Relaxed crystal structures

Bi3ScO6 (R-3), relaxed in r2SCAN:
{"group": "R-3", "cell": {"a": 15.64, "c": 8.669}, "sites": [["Sc", "3b", 0, 0, 0.5], ["Sc", "9d", 0.5, 0, 0.5], ["Bi", "18f", 0.772, 0.0171, 0.4952], ["Bi", "18f", 0.2358, 0.4963, 0.519], ["O", "18f", 0.9409, 0.0837, 0.608], ["O", "18f", 0.135, 0.6199, 0.495], ["O", "18f", 0.5202, 1.0097, 0.2401], ["O", "18f", 0.4122, 0.3452, 0.5765]]}

Sr2ScSbO6 (P21/c), relaxed in r2SCAN:
{"group": "P2_1/c", "cell": {"a": 5.7, "b": 5.689, "c": 9.848, "beta": 125.3}, "sites": [["Sr", "4e", 0.254, 0.0167, 0.7503], ["Sc", "2a", 0, 0, 0], ["Sb", "2d", 0.5, 0, 0.5], ["O", "4e", 0.2001, 0.0074, 0.2568], ["O", "4e", 0.2641, 0.7212, 0.0296], ["O", "4e", 0.3098, 0.2333, 0.0297]]}

Sc2In4O9 (P-3c1), relaxed in PBEsol:
{"group": "P-3c1", "cell": {"a": 5.436, "c": 14.488}, "sites": [["Sc", "4c", 0, 0, 0.1447], ["In", "4d", "1/3", "2/3", 0.0236], ["In", "4d", "1/3", "2/3", 0.3093], ["O", "6f", 0.2885, 0, 0.25], ["O", "12g", 0.0364, 0.3598, 0.916]]}
